Relaxed structures from a DFT study of interstitial F at the Σ11 (113)[1-10] symmetric tilt grain boundary in fluorite CoSi2

They can include metastable forms and reference structures, such as a clean host or a free molecule. Learned potentials proposed many of the starting structures, and made any amorphous part.

A periodic cell (Co60FSi120), relaxed in r2SCAN with the first 26 atoms held:
181
Lattice="9.3966 6.233 0 -5.638 6.233 0 0 0 24.167" pbc="T T T"
Si -1.751 3.025 0.036
Si 1.753 2.995 0.038
Si 3.632 9.229 0.038
Si 0.128 9.258 0.036
Si -3.774 4.719 1.103
Si 3.744 4.719 1.103
Si 0.012 4.784 1.135
Si 1.891 11.017 1.135
Si -1.89 6.442 1.382
Si 5.627 6.442 1.382
Si 0.009 0.153 1.489
Si 1.889 6.386 1.489
Si 1.903 6.186 22.574
Si 3.783 12.419 22.574
Si -1.891 6.326 22.694
Si 5.626 6.326 22.694
Co -0.003 2.228 22.853
Co 1.876 8.461 22.853
Si -3.765 4.527 23.04
Si 3.752 4.527 23.04
Si -0.001 4.692 23.037
Si 1.878 10.925 23.037
Co -3.831 6.83 24.094
Co 3.687 6.83 24.094
Co 0.06 6.886 24.142
Co 7.578 6.886 24.142
Co 1.872 4.044 2.045
Co -1.873 4.106 2.021
Co 5.644 4.108 2.024
Co 3.746 10.276 2.047
Si 1.881 1.767 2.285
Si 0.001 8.032 2.279
Si 3.762 7.999 2.283
Si 7.516 8.03 2.28
Si -0.009 3.478 3.265
Si 3.77 3.488 3.26
Si 1.864 9.722 3.28
Si 5.644 9.711 3.252
Co -1.874 7.444 3.447
Co 5.643 7.439 3.442
Co -0.004 1.209 3.474
Co 1.877 7.448 3.478
Si -1.88 5.202 4.031
Si 1.887 5.194 4.029
Si 5.642 5.201 4.039
Si 3.745 11.426 4.032
Si -3.754 6.877 4.708
Si -0.004 6.893 4.729
Si 3.765 6.882 4.712
Si 7.51 6.889 4.731
Co -3.77 4.621 5.21
Co 0.004 4.628 5.214
Co 3.769 4.631 5.229
Co 1.87 10.869 5.246
Si -0.01 2.326 5.537
Si -1.874 8.563 5.527
Si 1.878 8.567 5.546
Si 5.641 8.552 5.529
Si -1.888 4.032 6.362
Si 1.89 4.048 6.386
Si 5.635 4.067 6.436
Si 3.75 10.286 6.404
Co 1.874 1.749 6.709
Co 3.764 7.986 6.715
Co 0.004 8.01 6.758
Co 7.509 7.986 6.752
Si -3.79 5.734 7.181
Si 3.771 5.745 7.214
Si 7.506 5.736 7.237
Si 0.038 5.759 7.153
Si 0.001 1.187 7.938
Si -1.882 7.442 7.892
Si 1.891 7.429 7.94
Si 5.626 7.423 7.953
Co -1.867 5.168 8.381
Co 1.921 5.167 8.447
Co 5.624 5.189 8.508
Co 3.732 11.406 8.476
Si 1.907 2.849 8.661
Si -1.897 2.874 8.721
Si -0.014 9.139 8.743
Si 3.746 9.089 8.667
Si 0.008 4.483 9.335
Si -3.741 4.572 9.527
Si 3.826 4.61 9.705
Si 1.796 10.854 9.674
Co 0.044 2.331 9.991
Co -1.919 8.511 10.034
Co 5.61 8.54 10.007
Co 1.892 8.569 9.992
Si -1.983 6.262 10.226
Si 1.798 6.29 10.477
Si 9.346 6.286 10.481
Si 5.65 6.17 10.608
Co 1.839 4.069 10.766
Co 3.751 10.255 10.759
Si 3.743 7.779 10.935
Si 1.86 1.494 10.977
Si 0.005 7.898 10.97
Si 7.525 7.972 10.964
F -1.569 5.095 11.418
Co 7.569 5.648 12.016
Si 3.591 3.272 12.135
Co 3.699 5.636 12.058
Si 1.992 9.506 12.121
Si 5.429 9.455 12.144
Si 0.297 3.193 12.19
Co -3.995 5.605 12.195
Co 0.21 5.672 12.37
Si 3.749 7.736 13.219
Si 0.008 7.823 13.219
Si 7.533 7.788 13.193
Si 1.875 1.459 13.256
Si 5.648 6.059 13.471
Si 3.709 12.357 13.64
Si 1.917 6.155 13.69
Si -1.84 6.172 13.764
Co 5.634 8.383 14.132
Co 0.006 2.202 14.183
Co -1.897 8.465 14.153
Co 1.898 8.483 14.157
Si -3.757 4.468 14.402
Si 3.758 4.51 14.405
Si 1.876 10.751 14.387
Si 0.01 4.488 14.462
Si -1.892 2.775 15.388
Si 1.88 2.794 15.414
Si -0.001 9.029 15.387
Si 3.781 9.013 15.398
Co 1.899 5.063 15.648
Co 5.641 5.072 15.556
Co 3.756 11.282 15.614
Co -1.899 5.038 15.658
Si 0.003 1.065 16.17
Si -1.884 7.308 16.168
Si 1.883 7.32 16.153
Si 5.638 7.306 16.16
Si 7.507 5.614 16.836
Si -3.769 5.602 16.886
Si 0.002 5.619 16.857
Si 3.782 5.609 16.869
Co 0 7.875 17.348
Co 1.88 1.627 17.371
Co 3.764 7.863 17.365
Co 7.516 7.857 17.362
Si -1.888 3.918 17.692
Si 1.89 3.926 17.684
Si 5.634 3.946 17.651
Si 3.764 10.16 17.67
Si -0.002 2.201 18.537
Si -1.874 8.43 18.549
Si 1.88 8.435 18.532
Si 5.642 8.428 18.548
Co 0.004 4.507 18.844
Co 1.877 10.742 18.83
Co -3.764 4.486 18.89
Co 3.77 4.492 18.878
Si 3.752 6.748 19.35
Si 0.008 6.754 19.342
Si -3.765 6.744 19.355
Si 7.525 6.749 19.351
Si -1.873 5.061 20.059
Si 1.881 5.061 20.055
Si 5.648 5.06 20.059
Si 3.749 11.292 20.056
Co 0 1.072 20.601
Co -1.875 7.296 20.602
Co 1.879 7.307 20.598
Co 5.641 7.293 20.602
Si 3.767 3.349 20.839
Si -0.006 3.386 20.777
Si 1.872 9.622 20.771
Si 5.642 9.577 20.846
Si 1.953 1.625 21.776
Si -0.079 7.88 21.792
Si 3.831 7.858 21.775
Si 7.437 7.88 21.794
Co 1.851 3.908 22.088
Co -1.855 3.96 22.103
Co 5.663 3.96 22.102
Co 3.728 10.141 22.089

A periodic cell (Co60FSi120), relaxed in r2SCAN with the first 26 atoms held:
181
Lattice="9.3966 6.233 0 -5.638 6.233 0 0 0 24.167" pbc="T T T"
Si -1.751 3.025 0.036
Si 1.753 2.995 0.038
Si 3.632 9.229 0.038
Si 0.128 9.258 0.036
Si -3.774 4.719 1.103
Si 3.744 4.719 1.103
Si 0.012 4.784 1.135
Si 1.891 11.017 1.135
Si -1.89 6.442 1.382
Si 5.627 6.442 1.382
Si 0.009 0.153 1.489
Si 1.889 6.386 1.489
Si 1.903 6.186 22.574
Si 3.783 12.419 22.574
Si -1.891 6.326 22.694
Si 5.626 6.326 22.694
Co -0.003 2.228 22.853
Co 1.876 8.461 22.853
Si -3.765 4.527 23.04
Si 3.752 4.527 23.04
Si -0.001 4.692 23.037
Si 1.878 10.925 23.037
Co -3.831 6.83 24.094
Co 3.687 6.83 24.094
Co 0.06 6.886 24.142
Co 7.578 6.886 24.142
Co 1.869 4.043 2.046
Co -1.873 4.109 2.026
Co 5.645 4.106 2.024
Co 3.751 10.277 2.048
Si 1.883 1.766 2.284
Si 0 8.029 2.281
Si 3.763 7.999 2.284
Si 7.516 8.031 2.281
Si -0.014 3.484 3.276
Si 3.767 3.476 3.253
Si 1.871 9.715 3.273
Si 5.65 9.721 3.266
Co -1.874 7.436 3.443
Co -0.003 1.212 3.476
Co 1.878 7.443 3.477
Co 5.644 7.443 3.451
Si -1.879 5.197 4.045
Si 1.872 5.19 4.032
Si 5.645 5.199 4.037
Si 3.768 11.424 4.035
Si -3.752 6.876 4.709
Si -0.005 6.886 4.731
Si 3.765 6.876 4.711
Si 7.515 6.888 4.736
Co -3.751 4.627 5.241
Co -0.009 4.63 5.239
Co 3.756 4.617 5.213
Co 1.891 10.861 5.229
Si 0.001 2.326 5.543
Si -1.876 8.548 5.532
Si 1.875 8.558 5.541
Si 5.651 8.557 5.536
Si 1.871 4.037 6.389
Si 5.643 4.037 6.377
Si -1.878 4.055 6.433
Si 3.767 10.288 6.415
Co 1.883 1.733 6.713
Co 3.759 7.988 6.718
Co -0.004 7.988 6.752
Co 7.528 7.996 6.758
Si -3.752 5.728 7.237
Si -0.017 5.736 7.222
Si 7.551 5.734 7.204
Si 3.741 5.752 7.163
Si 0.009 1.186 7.949
Si -1.886 7.407 7.949
Si 1.882 7.42 7.938
Si 5.639 7.427 7.911
Co 1.845 5.164 8.441
Co 5.637 5.173 8.407
Co -1.88 5.168 8.507
Co 3.786 11.405 8.499
Si 1.858 2.837 8.659
Si -1.871 2.887 8.739
Si 0.019 9.108 8.723
Si 3.782 9.083 8.671
Si 3.759 4.45 9.332
Si 1.863 10.815 9.568
Si -3.668 4.594 9.701
Si -0.054 4.623 9.677
Co 0.044 2.346 10.007
Co -1.914 8.509 9.995
Co 5.625 8.478 10.021
Co 1.917 8.577 9.991
Si 5.858 6.219 10.345
Si -0.01 0.047 10.489
Si 1.876 6.303 10.469
Si -1.851 6.149 10.607
Co 1.939 4.081 10.758
Co 3.792 10.214 10.765
Si 1.881 1.525 10.944
Si 3.759 7.751 10.973
Si 0.008 7.954 10.953
Si 7.559 7.964 10.988
F 5.16 4.972 11.357
Co 0.067 5.667 12.015
Co 7.702 5.701 12.049
Si 0.165 3.289 12.122
Co -3.811 5.59 12.053
Si 2.033 9.518 12.13
Si 5.54 9.462 12.136
Si 3.426 3.142 12.179
Co 3.553 5.657 12.404
Si 1.864 1.446 13.23
Si 0.006 7.807 13.186
Si 7.522 7.79 13.216
Si 3.738 7.772 13.261
Si -1.855 6.041 13.466
Si 3.753 12.356 13.604
Si 1.811 6.17 13.686
Si 5.619 6.168 13.716
Co 0.016 2.229 14.144
Co -1.892 8.359 14.147
Co 5.634 8.449 14.164
Co 1.869 8.502 14.163
Si -3.76 4.502 14.382
Si -0.002 4.501 14.398
Si 1.866 10.768 14.397
Si 3.744 4.45 14.459
Si -1.873 2.792 15.384
Si 1.886 2.779 15.396
Si -0.026 9.014 15.39
Si 3.757 9.031 15.408
Co 5.64 5.046 15.642
Co -1.884 5.066 15.554
Co 1.859 5.052 15.636
Co 3.761 11.306 15.595
Si -0.001 1.087 16.147
Si -1.883 7.298 16.172
Si 1.875 7.315 16.151
Si 5.632 7.305 16.167
Si -0.021 5.618 16.843
Si -3.751 5.606 16.852
Si 3.751 5.606 16.872
Si 7.523 5.623 16.855
Co 7.518 7.874 17.349
Co 1.878 1.626 17.365
Co -0.006 7.864 17.361
Co 3.755 7.865 17.362
Si -1.888 3.945 17.648
Si 1.877 3.923 17.677
Si 5.632 3.927 17.683
Si 3.762 10.172 17.662
Si -0.002 2.203 18.533
Si -1.882 8.429 18.547
Si 1.876 8.435 18.534
Si 5.639 8.43 18.543
Co -0.011 4.509 18.834
Co 1.885 10.742 18.841
Co -3.757 4.494 18.867
Co 3.754 4.49 18.88
Si 3.75 6.748 19.348
Si 0.006 6.751 19.349
Si 7.523 6.754 19.341
Si -3.768 6.748 19.351
Si -1.878 5.061 20.057
Si 1.868 5.06 20.053
Si 5.644 5.062 20.056
Si 3.757 11.295 20.053
Co -0.002 1.074 20.598
Co -1.879 7.295 20.601
Co 1.878 7.306 20.6
Co 5.641 7.297 20.599
Si 3.762 3.348 20.841
Si -0.01 3.389 20.772
Si 1.873 9.62 20.775
Si 5.644 9.584 20.834
Si 1.951 1.626 21.775
Si -0.081 7.88 21.792
Si 3.831 7.859 21.773
Si 7.437 7.88 21.791
Co 1.849 3.909 22.087
Co -1.855 3.96 22.102
Co 5.662 3.961 22.101
Co 3.73 10.142 22.087

A periodic cell (Co60FSi120), relaxed in r2SCAN with the first 26 atoms held:
181
Lattice="9.3966 6.233 0 -5.638 6.233 0 0 0 24.167" pbc="T T T"
Si -1.751 3.025 0.036
Si 1.753 2.995 0.038
Si 3.632 9.229 0.038
Si 0.128 9.258 0.036
Si -3.774 4.719 1.103
Si 3.744 4.719 1.103
Si 0.012 4.784 1.135
Si 1.891 11.017 1.135
Si -1.89 6.442 1.382
Si 5.627 6.442 1.382
Si 0.009 0.153 1.489
Si 1.889 6.386 1.489
Si 1.903 6.186 22.574
Si 3.783 12.419 22.574
Si -1.891 6.326 22.694
Si 5.626 6.326 22.694
Co -0.003 2.228 22.853
Co 1.876 8.461 22.853
Si -3.765 4.527 23.04
Si 3.752 4.527 23.04
Si -0.001 4.692 23.037
Si 1.878 10.925 23.037
Co -3.831 6.83 24.094
Co 3.687 6.83 24.094
Co 0.06 6.886 24.142
Co 7.578 6.886 24.142
Co -1.874 4.11 2.029
Co 5.643 4.109 2.029
Co 1.868 4.045 2.053
Co 3.746 10.276 2.052
Si 1.875 1.766 2.286
Si -0.009 8.032 2.284
Si 3.752 7.998 2.286
Si 7.509 8.033 2.283
Si -0.017 3.491 3.287
Si 3.764 3.488 3.271
Si 1.861 9.722 3.288
Si 5.642 9.719 3.268
Co 5.632 7.44 3.445
Co -0.012 1.213 3.478
Co -1.884 7.442 3.451
Co 1.864 7.445 3.482
Si 1.863 5.19 4.046
Si 3.739 11.425 4.042
Si -1.892 5.199 4.051
Si 5.627 5.198 4.051
Si -3.765 6.877 4.716
Si -0.021 6.891 4.746
Si 3.752 6.877 4.714
Si 7.498 6.888 4.734
Co -3.778 4.626 5.239
Co 3.748 4.628 5.242
Co -0.02 4.633 5.258
Co 1.861 10.867 5.26
Si -0.026 2.326 5.545
Si -1.894 8.555 5.543
Si 5.623 8.553 5.536
Si 1.852 8.561 5.551
Si -1.907 4.057 6.426
Si 1.867 4.059 6.418
Si 5.615 4.062 6.442
Si 3.743 10.281 6.42
Co 1.855 1.744 6.719
Co 3.738 7.973 6.713
Co 7.492 7.988 6.75
Co -0.028 8.003 6.766
Si -3.8 5.732 7.232
Si -0.012 5.749 7.239
Si 3.732 5.731 7.24
Si 7.498 5.731 7.252
Si -0.029 1.172 7.932
Si 1.86 7.425 7.938
Si 5.608 7.418 7.943
Si -1.909 7.436 7.963
Co -1.922 5.197 8.477
Co 1.869 5.189 8.485
Co 5.604 5.181 8.513
Co 3.731 11.389 8.505
Si 1.857 2.835 8.649
Si -1.913 2.892 8.716
Si -0.041 9.129 8.747
Si 3.742 9.078 8.663
Si -0.147 4.615 9.617
Si -3.705 4.59 9.684
Si 1.787 10.831 9.674
Si 3.819 4.619 9.777
Co -0.023 2.292 9.966
Co 1.884 8.543 9.997
Co 5.599 8.523 9.985
Co -1.947 8.553 10.044
Si 1.863 6.278 10.534
Si 9.361 6.267 10.488
Co 1.722 4.01 10.589
Si -1.92 6.161 10.581
Si 5.671 6.173 10.589
Co 3.742 10.211 10.76
Si 3.763 7.796 10.942
Si -0.021 7.909 10.94
Si 7.486 7.923 10.937
Si 1.839 1.512 10.962
Co -0.041 5.667 11.971
Co 7.61 5.667 12.015
Si -0.164 3.225 12.075
Co -3.837 5.536 12.051
Co 3.927 5.748 12.089
Si 5.533 9.449 12.116
Si 1.989 9.495 12.122
Si 3.837 3.244 12.172
F 2.193 3.875 12.467
Si 1.889 1.425 13.21
Si 0.031 7.758 13.189
Si 3.787 7.759 13.237
Si 7.54 7.766 13.194
Si -1.868 6.034 13.464
Si 5.701 6.081 13.548
Si 1.908 6.148 13.59
Si 3.767 12.328 13.574
Co 0.018 2.2 14.128
Co 5.662 8.405 14.144
Co 1.904 8.451 14.134
Co -1.843 8.34 14.158
Si -3.735 4.467 14.373
Si 0.033 4.484 14.367
Si 1.904 10.725 14.389
Si 3.836 4.449 14.456
Si -1.857 2.771 15.373
Si 1.909 2.764 15.354
Si 0.026 8.993 15.386
Si 3.788 9.003 15.392
Co -1.849 5.05 15.539
Co 1.918 5.048 15.57
Co 5.683 5.047 15.59
Co 3.786 11.279 15.577
Si 0.02 1.068 16.135
Si 1.904 7.299 16.138
Si -1.855 7.283 16.175
Si 5.659 7.295 16.152
Si -3.729 5.595 16.833
Si 0.026 5.604 16.812
Si 7.55 5.614 16.836
Si 3.789 5.601 16.852
Co 1.898 1.623 17.343
Co 7.538 7.864 17.347
Co 0.025 7.852 17.357
Co 3.779 7.856 17.355
Si -1.867 3.936 17.637
Si 1.902 3.925 17.638
Si 5.656 3.924 17.66
Si 3.781 10.161 17.65
Si 0.02 2.198 18.521
Si -1.86 8.423 18.534
Si 1.902 8.429 18.528
Si 5.659 8.424 18.535
Co 0.017 4.506 18.814
Co 1.9 10.738 18.829
Co -3.741 4.49 18.855
Co 3.774 4.486 18.86
Si -3.756 6.746 19.336
Si 0.019 6.745 19.345
Si 3.763 6.743 19.343
Si 7.536 6.749 19.338
Si -1.858 5.057 20.045
Si 1.887 5.056 20.041
Si 5.658 5.058 20.047
Si 3.772 11.292 20.046
Co 0.01 1.073 20.593
Co -1.872 7.293 20.594
Co 1.889 7.303 20.598
Co 5.649 7.294 20.595
Si 3.768 3.348 20.831
Si -0.002 3.389 20.762
Si 1.879 9.619 20.769
Si 5.649 9.585 20.827
Si 1.956 1.625 21.77
Si -0.076 7.879 21.786
Si 3.837 7.859 21.77
Si 7.443 7.88 21.787
Co 1.851 3.909 22.084
Co -1.853 3.96 22.097
Co 5.664 3.96 22.098
Co 3.732 10.141 22.085

A periodic cell (Co60FSi120), relaxed in r2SCAN with the first 26 atoms held:
181
Lattice="9.3966 6.233 0 -5.638 6.233 0 0 0 24.167" pbc="T T T"
Si -1.751 3.025 0.036
Si 1.753 2.995 0.038
Si 3.632 9.229 0.038
Si 0.128 9.258 0.036
Si -3.774 4.719 1.103
Si 3.744 4.719 1.103
Si 0.012 4.784 1.135
Si 1.891 11.017 1.135
Si -1.89 6.442 1.382
Si 5.627 6.442 1.382
Si 0.009 0.153 1.489
Si 1.889 6.386 1.489
Si 1.903 6.186 22.574
Si 3.783 12.419 22.574
Si -1.891 6.326 22.694
Si 5.626 6.326 22.694
Co -0.003 2.228 22.853
Co 1.876 8.461 22.853
Si -3.765 4.527 23.04
Si 3.752 4.527 23.04
Si -0.001 4.692 23.037
Si 1.878 10.925 23.037
Co -3.831 6.83 24.094
Co 3.687 6.83 24.094
Co 0.06 6.886 24.142
Co 7.578 6.886 24.142
Co -1.873 4.109 2.032
Co 5.645 4.109 2.032
Co 1.87 4.045 2.055
Co 3.749 10.278 2.055
Si 1.883 1.766 2.289
Si 0 8.032 2.287
Si 3.762 7.999 2.29
Si 7.516 8.032 2.287
Si -0.012 3.491 3.291
Si 3.769 3.489 3.276
Si 1.867 9.724 3.292
Si 5.647 9.722 3.276
Co -0.003 1.213 3.482
Co -1.873 7.441 3.452
Co 1.877 7.446 3.484
Co 5.643 7.441 3.452
Si 3.756 11.424 4.049
Si -1.877 5.197 4.056
Si 1.88 5.19 4.051
Si 5.641 5.197 4.056
Si -3.752 6.876 4.72
Si -0.005 6.889 4.747
Si 3.765 6.877 4.724
Si 7.511 6.889 4.744
Co -3.758 4.626 5.253
Co -0.001 4.634 5.264
Co 3.762 4.625 5.254
Co 1.878 10.867 5.265
Si -1.87 8.55 5.549
Si 5.643 8.552 5.547
Si -0.003 2.325 5.555
Si 1.876 8.559 5.558
Si 1.881 4.045 6.429
Si -1.881 4.057 6.441
Si 3.759 10.285 6.432
Si 5.637 4.056 6.451
Co 1.882 1.735 6.724
Co 3.76 7.974 6.728
Co 0.001 7.99 6.771
Co 7.516 7.991 6.764
Si 3.756 5.731 7.247
Si -3.765 5.726 7.252
Si 0.012 5.731 7.261
Si 7.522 5.736 7.256
Si 0.005 1.185 7.947
Si -1.882 7.414 7.955
Si 1.886 7.415 7.955
Si 5.632 7.427 7.96
Co -1.88 5.176 8.505
Co 1.892 5.155 8.508
Co 5.636 5.191 8.511
Co 3.753 11.404 8.514
Si 1.907 2.843 8.678
Si -1.877 2.894 8.736
Si 3.75 9.091 8.678
Si -0.007 9.123 8.759
Si -3.696 4.6 9.69
Si -0.057 4.606 9.683
Si 3.836 4.585 9.677
Si 1.809 10.861 9.677
Co 0.045 2.333 9.98
Co -1.887 8.486 10.022
Co 5.614 8.543 10.006
Co 1.891 8.562 9.998
Si -0.014 0.065 10.492
Si 1.886 6.264 10.484
Si -1.885 6.109 10.615
Si 5.647 6.222 10.583
Co 1.914 3.978 10.779
Co 3.739 10.235 10.784
Si 0.01 7.762 10.921
Si 3.751 7.82 10.946
Si 7.535 7.976 10.95
Si 1.887 1.55 10.957
Co 0.065 5.552 12.018
Co 7.647 5.764 12.001
Si 0.107 3.216 12.124
Si 3.829 3.247 12.105
F 5.617 3.9 12.069
Co -3.817 5.593 12.062
Co 3.609 5.715 12.06
Si 1.812 9.513 12.106
Si 5.527 9.471 12.121
Si 1.866 1.48 13.219
Si 0.014 7.655 13.178
Si 3.74 7.762 13.22
Si 7.54 7.807 13.194
Si -1.877 6.022 13.47
Si 5.639 6.127 13.505
Si 1.87 6.097 13.59
Si 3.755 12.345 13.576
Co -1.871 8.367 14.093
Co 1.867 8.446 14.125
Co 5.634 8.41 14.128
Co 0.016 2.196 14.163
Si -3.764 4.473 14.378
Si -0.002 4.473 14.377
Si 3.747 4.455 14.366
Si 1.88 10.734 14.364
Si -0.017 8.998 15.344
Si -1.883 2.766 15.374
Si 1.91 2.757 15.372
Si 3.75 9.001 15.376
Co -1.884 5.043 15.546
Co 5.628 5.049 15.532
Co 1.886 5.032 15.575
Co 3.753 11.275 15.57
Si -0.001 1.057 16.148
Si -1.88 7.288 16.132
Si 1.879 7.294 16.123
Si 5.634 7.292 16.135
Si -3.755 5.591 16.831
Si -0.004 5.603 16.808
Si 3.764 5.593 16.83
Si 7.504 5.604 16.807
Co 1.884 1.613 17.348
Co 3.757 7.848 17.343
Co -0.001 7.856 17.33
Co 7.512 7.853 17.344
Si -1.886 3.929 17.637
Si 1.883 3.919 17.642
Si 5.631 3.93 17.624
Si 3.762 10.156 17.641
Si 0.001 2.193 18.517
Si -1.874 8.42 18.525
Si 1.877 8.426 18.513
Si 5.636 8.42 18.529
Co -0.002 4.504 18.812
Co 1.876 10.736 18.809
Co -3.759 4.485 18.853
Co 3.761 4.486 18.85
Si -3.766 6.742 19.339
Si 0.007 6.748 19.328
Si 3.749 6.743 19.336
Si 7.523 6.745 19.336
Si -1.873 5.056 20.042
Si 1.875 5.056 20.035
Si 5.644 5.055 20.04
Si 3.751 11.288 20.037
Co 0 1.071 20.592
Co -1.876 7.293 20.591
Co 1.878 7.304 20.591
Co 5.639 7.292 20.592
Si -0.008 3.388 20.76
Si 3.765 3.35 20.824
Si 1.871 9.621 20.759
Si 5.643 9.582 20.826
Si 1.952 1.625 21.765
Si -0.08 7.88 21.784
Si 3.829 7.858 21.765
Si 7.437 7.879 21.784
Co 1.85 3.909 22.08
Co -1.854 3.96 22.096
Co 5.663 3.961 22.096
Co 3.728 10.143 22.081

A slab (Co60FSi120, net moment 1.4 μB), relaxed in r2SCAN with the first 26 atoms held:
181
Lattice="9.3966 6.233 0 -5.638 6.233 0 0 0 36.9" pbc="T T F"
Si 1.898 6.158 16.86
Si 3.777 12.391 16.86
Si -1.894 6.297 16.988
Si 5.623 6.297 16.988
Co -0.006 2.196 17.152
Co 1.874 8.429 17.152
Si -3.769 4.502 17.34
Si 3.748 4.502 17.34
Si -0.004 4.662 17.339
Si 1.875 10.895 17.339
Co -3.834 6.801 18.39
Co 3.683 6.801 18.39
Co 0.057 6.857 18.439
Co 7.574 6.857 18.439
Si -1.757 2.994 18.504
Si 1.75 2.966 18.503
Si 0.123 9.226 18.504
Si 3.63 9.199 18.503
Si -3.775 4.689 19.567
Si 3.742 4.689 19.567
Si 0.009 4.753 19.599
Si 1.889 10.986 19.599
Si -1.894 6.41 19.857
Si 5.624 6.41 19.857
Si 0.006 0.122 19.954
Si 1.886 6.355 19.954
F 1.876 1.44 5.573
Si -0.422 3.667 6.541
Si 1.964 9.581 6.483
Co 7.562 5.622 6.832
Co -0.224 5.841 6.963
Si 0.187 8.089 7.144
Si 1.877 1.593 7.172
Si 7.519 7.898 7.201
Si 3.627 7.944 7.294
Si 1.828 6.269 7.94
Si -2.115 5.999 8.028
Si 5.712 6.159 7.975
Si 3.744 12.446 8.006
Co -1.853 8.252 8.234
Co 0.079 2.264 8.291
Co 5.605 8.395 8.308
Co 1.879 8.523 8.625
Si 3.75 4.29 8.659
Si -3.795 4.402 8.76
Si -0.014 4.518 8.804
Si 1.895 10.743 8.771
Si -1.882 2.718 9.565
Si 1.933 2.728 9.58
Si -0.072 8.942 9.619
Si 3.807 8.989 9.652
Co 1.932 4.992 9.878
Co 5.566 4.995 9.895
Co -1.917 4.967 10.024
Co 3.768 11.285 9.964
Si 5.629 7.277 10.348
Si 0.006 1.086 10.35
Si -1.889 7.248 10.357
Si 1.88 7.235 10.438
Si 0.007 5.563 11.134
Si 7.48 5.575 11.125
Si -3.774 5.58 11.2
Si 3.751 5.579 11.166
Co 1.885 1.615 11.586
Co -0.026 7.804 11.616
Co 3.782 7.827 11.627
Co 7.507 7.816 11.573
Si 1.889 3.892 11.937
Si -1.893 3.851 12.004
Si 5.619 3.869 11.951
Si 3.769 10.119 11.976
Si -0.005 2.16 12.787
Si -1.888 8.392 12.821
Si 1.871 8.391 12.799
Si 5.649 8.395 12.822
Co 0.008 4.464 13.123
Co 1.866 10.696 13.111
Co -3.764 4.451 13.196
Co 3.754 4.454 13.165
Si -3.768 6.723 13.602
Si 0 6.713 13.627
Si 3.754 6.714 13.624
Si 7.521 6.718 13.597
Si 1.873 5.027 14.342
Si 5.639 5.024 14.342
Si 3.738 11.261 14.342
Si -1.872 5.027 14.352
Co -0.006 1.047 14.872
Co -1.884 7.265 14.884
Co 1.875 7.28 14.878
Co 5.643 7.26 14.879
Si 3.76 3.316 15.129
Si -0.009 3.353 15.062
Si 5.641 9.543 15.143
Si 1.867 9.589 15.06
Si 1.943 1.594 16.056
Si 3.828 7.829 16.056
Si 7.437 7.848 16.075
Si -0.083 7.852 16.074
Co -1.856 3.927 16.401
Co 1.845 3.879 16.383
Co 5.66 3.93 16.397
Co 3.724 10.113 16.383
Co 1.869 4.016 20.518
Co -1.876 4.078 20.499
Co 5.641 4.078 20.499
Co 3.748 10.249 20.518
Si 1.879 1.738 20.759
Si -0.006 8 20.758
Si 3.758 7.971 20.759
Si 7.512 7.999 20.758
Si -0.013 3.454 21.746
Si 3.764 3.459 21.745
Si 1.866 9.687 21.746
Si 5.643 9.692 21.744
Co -0.003 1.18 21.95
Co -1.881 7.415 21.93
Co 1.876 7.413 21.95
Co 5.636 7.415 21.931
Si -1.888 5.171 22.521
Si 1.877 5.164 22.509
Si 5.63 5.171 22.52
Si 3.756 11.397 22.509
Si -3.757 6.849 23.203
Si 3.76 6.849 23.203
Si -0.006 6.862 23.221
Si 7.511 6.862 23.221
Co -3.765 4.593 23.724
Co -0.001 4.602 23.704
Co 3.752 4.594 23.724
Co 1.878 10.835 23.704
Si -0.01 2.302 24.013
Si -1.891 8.521 24.029
Si 1.87 8.535 24.013
Si 5.626 8.521 24.029
Si -1.874 4.028 24.89
Si 1.869 4.01 24.887
Si 5.643 4.028 24.89
Si 3.748 10.243 24.887
Co 1.844 1.705 25.224
Co 3.723 7.938 25.224
Co 0.012 7.976 25.238
Co 7.529 7.976 25.238
Si -3.77 5.705 25.711
Si 0.033 5.729 25.675
Si 3.747 5.706 25.711
Si 7.55 5.729 25.675
Si -1.886 7.408 26.418
Si 5.632 7.408 26.418
Si -0.024 1.167 26.505
Si 1.855 7.4 26.505
Co 1.842 5.126 26.946
Co -1.815 5.177 26.904
Co 5.702 5.177 26.904
Co 3.721 11.359 26.946
Si 1.808 2.825 27.175
Si -1.876 2.876 27.232
Si 0.004 9.109 27.232
Si 3.688 9.058 27.175
Si -3.681 4.613 28.012
Si 3.836 4.613 28.012
Si -0.068 4.551 28.167
Si 1.812 10.784 28.167
Co -1.944 8.599 28.337
Co 5.573 8.6 28.337
Co -0.043 2.299 28.575
Co 1.837 8.532 28.575
Si 0.011 0.061 28.933
Si -1.862 6.331 28.938
Si 1.89 6.294 28.933
Si 5.656 6.331 28.938
Co 1.913 3.968 29.23
Co 3.792 10.201 29.229
Si 1.911 1.695 29.65
Si 3.79 7.928 29.65
Si -0.124 8.047 29.569
Si 7.393 8.047 29.569
Co -3.761 5.688 29.964
Co 3.756 5.688 29.964
Si 3.923 3.505 30.415
Si 5.802 9.738 30.415
